Relaxed surfaces of BeCrAlSe4 (Imma)

Miller indices refer to the conventional cell with roughly a = 7.2 Å, b = 7.1 Å, c = 10.2 Å. A slab's termination, or an adsorbate's site, needn't be the most stable one. Unless it was free, the lattice is the bulk crystal's, which may come from another functional.

A (001) slab (12 Al, 12 Be, 12 Cr and 48 Se atoms), relaxed in PBEsol with the first 30 atoms held:
84
Lattice="10.1427 0 0 0.1519 10.157 0 0 0 29.5978" pbc="T T F"
Be 1.325 3.809 12.246
Be 6.472 8.887 12.246
Al 2.545 0.009 13.535
Al 5.1 2.53 13.535
Se 7.614 2.572 13.465
Se 5.178 5.046 13.465
Al 7.692 5.088 13.535
Al 10.247 7.608 13.535
Se 2.619 7.65 13.465
Se 0.183 10.124 13.465
Se 5.058 0.014 13.594
Se 2.587 2.525 13.594
Se 10.205 5.093 13.594
Se 7.734 7.604 13.594
Be 8.894 1.27 14.773
Be 3.898 6.348 14.773
Se 2.588 0.055 16.061
Se 5.057 2.484 16.061
Se 0.052 2.556 16.106
Cr 2.545 2.567 16.083
Cr 0.105 5.051 16.083
Se 2.598 5.061 16.106
Se 7.736 5.134 16.061
Se 5.199 7.635 16.106
Cr 7.692 7.645 16.083
Se 10.204 7.562 16.061
Cr 5.252 10.129 16.083
Se 7.745 10.14 16.106
Be 6.396 3.809 17.352
Be 1.401 8.887 17.352
Se 2.51 2.547 8.123
Se 0.141 5.071 8.123
Se 7.717 7.683 8.123
Se 5.23 10.091 8.124
Se 10.041 0.105 8.425
Se 7.747 2.436 8.424
Se 5.047 5.182 8.424
Se 2.753 7.513 8.425
Al 0.092 2.676 8.671
Al 2.56 4.941 8.671
Al 5.323 7.668 8.67
Al 7.624 10.106 8.671
Be 1.402 8.888 9.33
Be 3.83 1.277 9.433
Be 8.963 6.34 9.433
Se 5.103 2.534 10.94
Cr 7.585 2.6 10.914
Cr 5.208 5.018 10.914
Se 7.689 5.084 10.94
Se 0.152 7.658 10.882
Se 2.65 10.117 10.882
Cr 10.077 0.07 10.979
Cr 2.716 7.548 10.979
Se 7.616 0.08 11.079
Se 10.102 2.528 11.078
Se 2.69 5.089 11.078
Se 5.177 7.538 11.079
Se 0.031 0.036 18.616
Al 7.721 0.115 18.593
Se 2.555 2.559 18.585
Se 7.682 2.57 18.617
Se 5.11 5.047 18.617
Se 0.094 5.059 18.585
Al 5.072 7.503 18.593
Se 2.619 7.582 18.617
Se 7.685 7.655 18.665
Se 5.259 10.12 18.665
Al 0.069 2.571 18.768
Al 2.58 5.047 18.767
Be 3.78 1.314 20.026
Be 9.012 6.304 20.025
Be 6.471 8.889 20.244
Cr 7.51 2.65 21
Cr 5.282 4.969 20.999
Cr 2.538 7.758 20.999
Cr 0.263 10.018 20.998
Se 7.715 0.108 21.177
Se 9.998 2.353 21.21
Se 2.793 5.265 21.209
Se 5.077 7.511 21.177
Se 2.507 0.02 21.313
Se 5.087 2.576 21.31
Se 7.704 5.043 21.309
Se 0.142 7.599 21.312

A (100) slab (12 Al, 12 Be, 12 Cr and 48 Se atoms), relaxed in PBEsol:
84
Lattice="10.2118 0 0 0 14.2471 0 0 0 25.2792" pbc="T T F"
Se 5.067 1.784 6.982
Se 5.067 8.908 6.982
Se 9.794 1.784 7.205
Se 9.794 8.907 7.205
Al 7.273 1.781 7.595
Al 7.273 8.905 7.595
Se 2.445 0.026 8.888
Be 3.898 1.785 8.871
Se 2.441 3.54 8.883
Se 2.445 7.15 8.888
Be 3.898 8.908 8.871
Se 2.441 10.663 8.883
Cr 0.08 0.26 9.096
Cr 0.078 3.303 9.098
Se 7.812 3.609 9.1
Se 7.811 7.078 9.1
Cr 0.08 7.384 9.096
Cr 0.078 10.427 9.098
Se 7.812 10.733 9.1
Se 7.811 14.201 9.1
Be 6.745 5.343 9.694
Be 6.745 12.467 9.694
Al 2.506 5.344 10.613
Al 2.506 12.468 10.613
Se 0.039 5.345 10.66
Se 0.039 12.468 10.66
Se 5.142 1.789 10.887
Al 7.646 1.782 10.89
Se 10.21 1.784 10.927
Se 5.026 5.345 10.894
Se 5.142 8.912 10.887
Al 7.646 8.906 10.89
Se 10.21 8.907 10.927
Se 5.026 12.469 10.894
Cr 5.096 0.003 12.638
Be 1.517 1.786 12.64
Cr 5.096 3.569 12.641
Se 7.616 3.577 12.639
Se 2.633 3.678 12.64
Be 9.028 5.348 12.64
Se 2.633 7.018 12.64
Cr 5.096 7.127 12.638
Se 7.616 7.12 12.64
Be 1.517 8.91 12.64
Cr 5.096 10.693 12.641
Se 7.616 10.7 12.639
Se 2.633 10.802 12.64
Be 9.028 12.472 12.64
Se 2.633 14.142 12.64
Se 7.616 14.243 12.64
Se 5.142 1.784 14.392
Al 7.646 1.79 14.39
Se 10.21 1.789 14.352
Se 5.026 5.351 14.385
Se 5.142 8.908 14.392
Al 7.646 8.914 14.39
Se 10.21 8.913 14.352
Se 5.026 12.474 14.385
Se 0.039 5.352 14.619
Se 0.039 12.475 14.619
Al 2.506 5.352 14.666
Al 2.506 12.476 14.666
Be 6.745 5.353 15.585
Be 6.745 12.476 15.585
Cr 0.078 0.269 16.181
Cr 0.08 3.312 16.183
Se 7.811 3.619 16.179
Se 7.812 7.087 16.179
Cr 0.078 7.393 16.181
Cr 0.08 10.436 16.183
Se 7.811 10.742 16.179
Se 7.812 14.211 16.179
Se 2.441 0.033 16.396
Be 3.898 1.788 16.408
Se 2.445 3.547 16.391
Se 2.441 7.157 16.396
Be 3.898 8.911 16.408
Se 2.445 10.67 16.391
Al 7.273 1.791 17.684
Al 7.273 8.915 17.684
Se 9.794 1.789 18.074
Se 9.794 8.913 18.074
Se 5.067 1.788 18.297
Se 5.067 8.912 18.297

A (001) slab (12 Al, 12 Be, 12 Cr and 48 Se atoms), relaxed in PBEsol with the first 28 atoms held:
84
Lattice="10.1427 0 0 0.1519 10.157 0 0 0 28.3516" pbc="T T F"
Be 1.325 3.809 12.246
Be 6.472 8.887 12.246
Al 2.545 0.009 13.535
Al 5.1 2.53 13.535
Se 7.614 2.572 13.465
Se 5.178 5.046 13.465
Al 7.692 5.088 13.535
Al 10.247 7.608 13.535
Se 2.619 7.65 13.465
Se 0.183 10.124 13.465
Se 5.058 0.014 13.594
Se 2.587 2.525 13.594
Se 10.205 5.093 13.594
Se 7.734 7.604 13.594
Be 8.894 1.27 14.773
Be 3.898 6.348 14.773
Se 2.588 0.055 16.061
Se 5.057 2.484 16.061
Se 0.052 2.556 16.106
Cr 2.545 2.567 16.083
Cr 0.105 5.051 16.083
Se 2.598 5.061 16.106
Se 7.736 5.134 16.061
Se 5.199 7.635 16.106
Cr 7.692 7.645 16.083
Se 10.204 7.562 16.061
Cr 5.252 10.129 16.083
Se 7.745 10.14 16.106
Se 2.545 2.57 8.068
Se 0.105 5.048 8.068
Se 7.692 7.648 8.068
Se 5.252 10.126 8.068
Se 10.015 0.131 8.362
Se 7.772 2.409 8.362
Se 5.02 5.209 8.362
Se 2.777 7.487 8.362
Al 0.164 2.665 8.673
Al 2.486 4.953 8.673
Al 5.311 7.743 8.673
Al 7.633 10.032 8.673
Be 6.396 3.809 9.318
Be 1.401 8.887 9.318
Be 3.823 1.27 9.399
Be 8.97 6.348 9.399
Se 5.145 2.576 10.822
Se 7.648 5.042 10.822
Se 0.149 7.654 10.822
Se 2.652 10.12 10.822
Cr 10.091 0.054 10.976
Cr 7.697 2.486 10.976
Cr 5.096 5.132 10.976
Cr 2.701 7.564 10.976
Se 7.634 0.029 11.063
Se 10.154 2.511 11.063
Se 2.638 5.107 11.063
Se 5.159 7.589 11.063
Be 6.396 3.809 17.32
Be 1.401 8.887 17.32
Se 10.121 0.022 18.583
Se 7.667 2.517 18.583
Se 2.545 2.568 18.564
Se 0.104 5.05 18.564
Se 5.125 5.1 18.583
Se 2.672 7.596 18.583
Se 7.692 7.646 18.564
Se 5.252 10.129 18.564
Al 0.043 2.546 18.754
Al 2.606 5.072 18.754
Al 5.191 7.624 18.754
Al 7.754 10.15 18.754
Be 3.823 1.27 19.939
Be 8.97 6.348 19.939
Cr 7.552 2.634 20.966
Cr 5.241 4.984 20.966
Cr 2.556 7.713 20.966
Cr 0.245 10.062 20.966
Se 7.737 0.133 21.197
Se 10.051 2.406 21.197
Se 5.118 2.553 21.237
Se 7.675 5.065 21.237
Se 2.742 5.212 21.197
Se 5.055 7.485 21.197
Se 0.122 7.631 21.237
Se 2.679 10.144 21.237

A (110) slab (8 Al, 8 Be, 8 Cr and 32 Se atoms, net moment 0.6 μB), relaxed in PBEsol with the first 28 atoms held:
56
Lattice="7.2019 0 0 -0.038 7.2018 0 0 0 33.3474" pbc="T T F"
Be 1.666 3.529 12.211
Se 5.292 5.348 13.427
Se 5.322 1.636 13.465
Se 1.689 1.663 13.492
Se 1.643 5.361 13.51
Al 3.468 7.096 13.469
Cr 7.078 7.112 13.508
Be 5.258 3.484 14.746
Cr 1.64 1.645 15.985
Se 7.106 3.43 16.028
Al 1.637 5.255 16.023
Se 3.362 7.089 15.983
Se 7.06 7.062 16
Se 3.395 3.441 16.066
Be 5.194 7.076 17.282
Se 1.656 1.693 18.497
Al 7.034 3.441 18.54
Se 1.649 5.184 18.536
Se 5.209 1.706 18.58
Cr 3.442 3.457 18.579
Se 5.218 5.21 18.563
Be 1.585 7.031 19.817
Al 5.203 1.6 21.094
Se 3.425 3.407 21.071
Se 6.928 3.434 21.053
Cr 5.168 5.192 21.055
Se 3.432 6.977 21.098
Se 6.923 6.988 21.137
Se 1.781 1.796 8.111
Se 1.762 5.306 8.085
Se 5.356 5.164 8.299
Se 5.337 1.914 8.369
Al 0.171 3.543 8.618
Cr 3.459 3.573 8.581
Be 5.332 7.116 9.263
Be 1.658 7.135 9.381
Se 3.542 7.088 10.779
Cr 5.242 5.215 10.901
Se 7.017 7.1 10.85
Al 5.292 1.843 10.983
Se 3.491 3.529 11.017
Se 7.061 3.558 11.008
Be 1.558 3.431 22.28
Se 1.584 1.544 23.473
Se 1.546 5.259 23.472
Se 5.222 1.513 23.628
Se 5.21 5.225 23.588
Al 3.399 6.958 23.724
Cr 6.99 7.002 23.684
Be 5.156 3.353 25.002
Cr 1.486 1.56 25.814
Al 1.532 4.957 25.864
Se 7.046 6.926 26.109
Se 3.256 3.237 26.247
Se 3.089 6.939 26.187
Se 6.996 3.275 26.304

A (103) slab (16 Al, 16 Be, 16 Cr and 64 Se atoms), relaxed in PBEsol with the first 38 atoms held:
112
Lattice="12.5013 0 0 -4.0404 13.6622 0 0 0 26.5988" pbc="T T F"
Se 5.2 1.491 11.643
Se 4.166 4.993 11.642
Se 3.179 8.322 11.643
Se 2.146 11.824 11.642
Se 11.391 1.517 11.714
Se 10.446 4.952 11.732
Se 9.37 8.349 11.714
Se 8.426 11.783 11.732
Be 1.05 2.162 12.08
Be -0.97 8.993 12.08
Cr 9.38 2.821 12.473
Al 2.122 6.196 12.482
Cr 8.395 6.161 12.471
Cr 7.36 9.652 12.473
Al 0.102 13.027 12.482
Cr 6.375 12.992 12.471
Be 5.217 3.4 12.827
Be 3.197 10.231 12.827
Se 8.386 0.629 13.189
Se 6.366 7.46 13.189
Se 2.111 0.598 13.3
Se 7.347 4.036 13.253
Se 1.09 4.051 13.299
Se 0.09 7.429 13.3
Se -0.93 10.882 13.299
Se 5.327 10.867 13.253
Al -0.99 5.27 14.011
Al -3.01 12.101 14.011
Se 10.397 3.127 14.722
Se 9.41 6.456 14.723
Se 8.376 9.958 14.722
Se 7.39 13.287 14.723
Se 4.175 3.086 14.811
Se 3.1 6.483 14.794
Se 2.155 9.918 14.811
Se 1.08 13.314 14.794
Be 7.28 0.296 15.16
Be 5.26 7.127 15.16
Se 2.382 3.775 7.094
Se 0.362 10.606 7.094
Se -0.033 0.155 8.258
Al 0.879 2.451 8.264
Se -2.053 6.986 8.258
Al -1.141 9.282 8.264
Se 11.238 3.53 8.359
Se 9.218 10.361 8.359
Se 5.242 3.335 8.649
Se 4.123 6.759 8.607
Se 3.222 10.166 8.649
Se 2.103 13.59 8.607
Cr 3.161 4.57 9.286
Cr 1.141 11.401 9.286
Al 10.717 1.395 9.417
Al 8.696 8.226 9.417
Cr 4.257 1.227 9.456
Cr 2.237 8.058 9.456
Be -1.055 5.391 9.648
Be -3.075 12.223 9.648
Be 6.996 3.919 9.657
Be 4.976 10.75 9.657
Se 1.128 5.89 10.087
Se -0.893 12.721 10.087
Se 8.422 2.378 10.202
Se 7.414 5.989 10.161
Se 6.401 9.209 10.202
Se 5.394 12.82 10.161
Se 2.203 2.455 10.264
Se 0.183 9.286 10.264
Al 7.26 0.243 10.822
Al 5.24 7.074 10.822
Cr 3.142 0.988 15.514
Al 8.372 4.319 15.541
Cr 1.122 7.819 15.514
Al 6.352 11.15 15.541
Cr 2.17 4.275 15.611
Cr 0.149 11.107 15.611
Be 11.329 1.484 15.958
Be 9.309 8.315 15.958
Se 7.244 2.191 16.314
Se 0.078 5.576 16.311
Se 6.322 5.581 16.309
Se 5.224 9.022 16.314
Se -1.942 12.407 16.311
Se 4.302 12.412 16.309
Se 1.021 2.154 16.378
Se -0.999 8.985 16.378
Al 5.229 3.535 17.199
Al 3.209 10.366 17.199
Se 4.309 1.245 17.806
Se 2.289 8.076 17.806
Se 3.089 4.495 17.917
Se 9.256 4.543 17.892
Se 1.069 11.326 17.917
Se 7.236 11.374 17.892
Se 10.495 1.239 17.981
Se 8.475 8.07 17.981
Al 2.012 0.844 18.12
Be -1.281 5.363 18.081
Al -0.009 7.675 18.12
Be -3.302 12.195 18.081
Be 3.701 6.482 18.309
Be 1.681 13.313 18.309
Cr 8.331 2.273 18.46
Cr 7.275 5.993 18.49
Cr 6.31 9.104 18.46
Cr 5.254 12.824 18.49
Se 6.495 3.758 19.311
Se 4.474 10.589 19.311
Se 7.37 0.281 19.503
Se 5.35 7.112 19.503
Se -0.868 6.448 19.817
Se -2.888 13.279 19.817

A (100) slab (24 Al, 24 Be, 24 Cr and 96 Se atoms), relaxed in PBEsol:
168
Lattice="10.2118 0 0 0 28.4942 0 0 0 25.2792" pbc="T T F"
Se 5.12 12.783 6.845
Se 0.408 12.637 7.112
Se 9.845 16.231 7.082
Se 5.113 16.797 7.076
Se 5.146 19.566 7.213
Se 5.105 22.526 7.217
Se 9.787 23.091 7.216
Se 0.328 19.679 7.296
Al 2.891 12.654 7.509
Al 7.449 16.247 7.621
Al 2.714 19.664 7.807
Al 7.396 22.973 7.786
Se 7.762 10.761 8.61
Se 7.821 7.148 8.714
Be 6.248 12.447 8.709
Se 2.445 7.045 8.806
Cr 10.208 14.474 8.848
Se 7.789 0.008 8.908
Se 2.44 3.549 8.876
Se 7.829 3.495 8.893
Se 2.44 10.671 8.864
Cr 10.177 10.983 8.9
Se 2.486 24.852 8.915
Se 2.439 28.375 8.934
Se 7.683 14.283 8.957
Se 2.528 14.505 8.99
Be 4.051 16.202 8.995
Cr 0.011 17.844 8.996
Cr 0.013 21.445 9.093
Be 3.961 23.174 9.112
Cr 0.012 7.091 9.22
Se 2.492 17.774 9.216
Se 7.753 17.983 9.218
Be 6.263 19.627 9.19
Cr 0.029 24.542 9.193
Se 7.757 24.874 9.244
Cr 0.028 3.545 9.306
Se 2.491 21.496 9.286
Cr 0.017 28.392 9.329
Se 7.753 21.261 9.392
Be 7.019 5.352 9.575
Be 3.342 8.81 9.564
Be 3.218 1.724 9.7
Be 6.881 26.799 9.75
Al 7.68 9.004 10.361
Al 2.61 5.319 10.616
Se 10.198 9.105 10.579
Se 0.035 12.647 10.626
Al 7.651 1.77 10.682
Al 2.551 12.548 10.677
Se 5.05 12.5 10.688
Al 2.544 26.599 10.682
Se 5.164 5.319 10.777
Se 5.136 8.906 10.775
Se 10.167 16.077 10.776
Se 0.048 19.6 10.847
Se 0.016 26.464 10.796
Se -0.001 1.75 10.891
Se 5.073 1.757 10.926
Se 0.043 5.345 10.852
Al 7.683 16.036 10.862
Se 5.194 16.106 10.929
Se 5.098 26.669 10.949
Al 2.51 19.615 11.014
Se 5.017 19.62 11.013
Se 10.185 23.023 11.046
Se 5.161 23.137 11.068
Al 7.662 23.118 11.148
Se 7.59 10.69 12.331
Se 7.611 7.21 12.37
Be 1.343 8.915 12.434
Se 2.619 10.75 12.437
Se 2.642 7.071 12.527
Cr 5.13 7.101 12.516
Cr 5.107 10.745 12.466
Be 8.944 12.468 12.531
Se 2.621 14.246 12.534
Cr 5.116 14.204 12.539
Se 7.591 0.077 12.634
Be 1.447 1.786 12.64
Se 7.591 3.495 12.645
Cr 5.103 3.608 12.605
Se 2.626 3.702 12.634
Se 7.604 14.255 12.588
Be 1.271 16.033 12.64
Be 8.834 26.694 12.617
Se 2.626 28.365 12.645
Be 8.834 5.373 12.663
Se 2.621 17.821 12.746
Se 7.604 17.812 12.691
Cr 5.116 17.863 12.74
Be 8.944 19.598 12.748
Cr 5.103 28.459 12.674
Se 2.619 21.316 12.843
Cr 5.107 21.322 12.813
Be 1.343 23.152 12.845
Se 2.642 24.996 12.752
Cr 5.13 24.966 12.764
Se 7.59 21.377 12.948
Se 7.611 24.857 12.909
Al 7.662 8.949 14.131
Se 5.161 8.93 14.211
Se 10.185 9.044 14.234
Se 5.098 5.398 14.33
Se 5.017 12.447 14.266
Al 2.51 12.452 14.265
Se 5.194 15.961 14.35
Se -0.001 1.823 14.389
Se 5.073 1.816 14.353
Se 0.048 12.467 14.432
Al 7.683 16.031 14.417
Se 0.043 26.722 14.428
Se 0.016 5.603 14.483
Se 10.167 15.99 14.503
Se 5.136 23.161 14.504
Se 5.164 26.748 14.502
Al 7.651 1.803 14.597
Al 2.544 5.468 14.597
Al 2.551 19.519 14.602
Se 5.05 19.567 14.591
Se 0.035 19.42 14.653
Se 10.198 22.962 14.7
Al 2.61 26.748 14.663
Al 7.68 23.063 14.919
Be 6.881 5.268 15.529
Be 3.218 1.848 15.579
Be 3.342 23.257 15.715
Be 7.019 26.715 15.704
Se 7.753 10.806 15.887
Cr 0.028 0.028 15.973
Cr 0.017 3.675 15.95
Se 7.757 7.193 16.035
Se 2.491 10.571 15.993
Cr 0.029 7.525 16.086
Be 6.263 12.44 16.089
Se 7.753 14.084 16.061
Se 2.492 14.293 16.064
Cr 0.012 24.976 16.059
Be 3.961 8.893 16.168
Cr 0.013 10.622 16.186
Se 2.439 3.691 16.345
Cr 0.011 14.223 16.283
Be 4.051 15.865 16.284
Se 2.528 17.562 16.29
Se 7.683 17.784 16.322
Se 2.44 0.024 16.403
Se 7.829 0.078 16.386
Se 7.789 3.564 16.371
Se 2.486 7.215 16.365
Cr 10.208 17.593 16.431
Cr 10.177 21.084 16.379
Se 2.44 21.396 16.415
Se 2.445 25.022 16.473
Be 6.248 19.62 16.57
Se 7.821 24.919 16.565
Se 7.762 21.306 16.669
Al 7.396 9.094 17.493
Al 2.714 12.403 17.472
Al 7.449 15.82 17.658
Al 2.891 19.413 17.771
Se 0.328 12.388 17.983
Se 9.787 8.976 18.063
Se 5.105 9.541 18.062
Se 5.146 12.501 18.066
Se 5.113 15.27 18.204
Se 9.845 15.836 18.197
Se 0.408 19.43 18.167
Se 5.12 19.284 18.434

A (010) slab (24 Al, 24 Be, 24 Cr and 96 Se atoms), relaxed in PBEsol:
168
Lattice="10.2118 0 0 0 28.9236 0 0 0 25.0549" pbc="T T F"
Se 7.72 7.292 7.048
Se 2.212 0.015 7.125
Se 7.663 0.039 7.129
Se 7.548 3.539 7.113
Se 2.933 3.646 7.125
Se 2.209 7.177 7.08
Se 7.573 10.693 7.148
Se 2.924 10.782 7.173
Cr 9.976 7.234 7.526
Cr 9.914 28.918 7.555
Cr 5.339 3.579 7.726
Cr 5.375 10.823 7.756
Se 0.237 16.187 8.748
Al 2.532 1.886 8.769
Al 2.531 5.431 8.811
Al 2.54 8.896 8.797
Se 10.187 12.74 8.757
Se 4.871 16.383 8.758
Se 4.873 19.809 8.757
Se 0.235 19.936 8.774
Se 0.208 23.406 8.758
Se 4.888 23.569 8.777
Se 5.095 27.003 8.794
Be 8.743 3.625 8.927
Be 6.62 7.201 8.91
Be 8.874 10.879 8.917
Be 6.453 28.817 8.942
Se 10.183 5.413 9.045
Al 2.34 12.232 9.016
Se 4.878 12.772 9.017
Al 2.727 27.538 9.016
Se 5.067 1.679 9.091
Se 10.191 1.833 9.064
Se 5.101 5.504 9.062
Se 5.092 8.882 9.062
Se 0.001 9.021 9.069
Se 0.164 27.094 9.068
Al 2.557 19.87 9.425
Al 2.555 23.591 9.414
Be 5.862 14.611 9.515
Al 2.541 16.162 9.463
Be 9.651 18.048 9.527
Be 5.641 21.686 9.563
Be 9.471 25.194 9.555
Se 2.597 3.619 10.636
Cr 5.074 10.812 10.64
Cr 10.203 14.402 10.617
Cr 5.125 18.068 10.639
Cr 10.183 21.678 10.638
Cr 5.112 25.347 10.637
Cr 5.068 3.608 10.68
Se 2.476 7.174 10.701
Se 7.55 10.86 10.745
Se 7.685 14.49 10.69
Se 7.698 18.084 10.673
Se 7.59 21.681 10.708
Se 2.637 25.548 10.72
Cr 0.007 0.031 10.846
Se 2.478 0.165 10.821
Se 7.539 3.591 10.8
Se 7.758 7.212 10.825
Se 2.611 10.646 10.778
Se 2.439 14.209 10.762
Se 7.641 25.264 10.764
Se 7.737 28.881 10.84
Cr 0.022 7.217 10.859
Se 2.493 21.729 10.911
Se 2.645 18.042 10.955
Se 10.148 12.668 12.436
Se 10.185 16.185 12.444
Be 1.153 25.313 12.407
Be 3.878 0.047 12.519
Be 1.319 3.607 12.467
Se 5.1 5.317 12.538
Al 7.621 5.384 12.544
Se 10.169 5.395 12.519
Be 3.784 7.218 12.526
Se 10.169 9.04 12.533
Se 5.1 9.119 12.514
Al 7.621 9.051 12.509
Se 5.107 12.521 12.5
Al 7.616 12.63 12.498
Be 3.878 14.388 12.534
Se 5.167 16.332 12.505
Al 7.682 16.27 12.481
Se 5.159 19.75 12.53
Al 7.645 19.883 12.501
Be 4.06 21.68 12.527
Se 10.148 23.402 12.502
Se 5.159 23.609 12.524
Se 5.167 27.027 12.548
Al 7.616 1.806 12.555
Se 10.148 1.767 12.617
Se 5.107 1.914 12.552
Be 1.319 10.829 12.586
Be 1.153 18.046 12.647
Se 10.148 19.957 12.552
Al 7.645 23.476 12.552
Al 7.682 27.089 12.572
Se 10.185 27.174 12.609
Se 2.493 21.63 14.143
Se 2.645 25.317 14.098
Cr 0.022 7.218 14.193
Se 7.759 7.224 14.227
Se 2.478 14.271 14.231
Cr 0.007 14.404 14.207
Se 7.737 14.478 14.213
Se 2.439 0.227 14.291
Se 7.55 3.575 14.308
Se 2.611 3.79 14.275
Se 7.539 10.845 14.253
Se 2.637 17.811 14.333
Se 7.641 18.095 14.289
Se 7.59 21.678 14.345
Cr 10.203 0.033 14.436
Cr 5.073 3.624 14.411
Se 2.477 7.261 14.352
Se 2.597 10.816 14.416
Cr 5.068 10.827 14.373
Cr 5.113 18.012 14.417
Cr 10.183 21.681 14.416
Cr 5.125 25.291 14.414
Se 7.698 25.275 14.381
Se 7.685 28.87 14.363
Be 9.472 18.165 15.498
Be 5.641 21.673 15.491
Be 9.651 25.311 15.526
Be 5.862 28.749 15.539
Al 2.555 19.768 15.64
Al 2.557 23.489 15.628
Al 2.541 27.197 15.59
Se 4.879 1.666 16.035
Al 2.341 2.203 16.038
Se 0.001 5.414 15.984
Se 5.093 5.551 15.991
Se 5.1 8.93 15.99
Se 10.183 9.022 16.008
Se 10.19 12.602 15.99
Se 5.067 12.757 15.961
Al 2.727 15.821 16.037
Se 0.164 16.265 15.986
Be 8.875 3.557 16.137
Be 6.62 7.233 16.142
Be 8.743 10.81 16.126
Be 6.453 14.543 16.111
Al 2.531 9.004 16.242
Se 10.188 1.696 16.296
Al 2.541 5.539 16.257
Al 2.531 12.55 16.284
Se 5.095 16.356 16.26
Se 4.888 19.791 16.277
Se 0.208 19.953 16.295
Se 0.235 23.423 16.28
Se 4.873 23.551 16.296
Se 4.871 26.977 16.295
Se 0.237 27.172 16.305
Cr 5.376 3.613 17.302
Cr 5.338 10.856 17.324
Cr 9.976 7.201 17.526
Cr 9.914 14.44 17.499
Se 2.924 3.653 17.881
Se 7.575 3.743 17.907
Se 2.933 10.789 17.928
Se 7.547 10.896 17.938
Se 2.212 14.42 17.928
Se 7.663 14.396 17.925
Se 7.719 7.142 18.004
Se 2.209 7.258 17.973
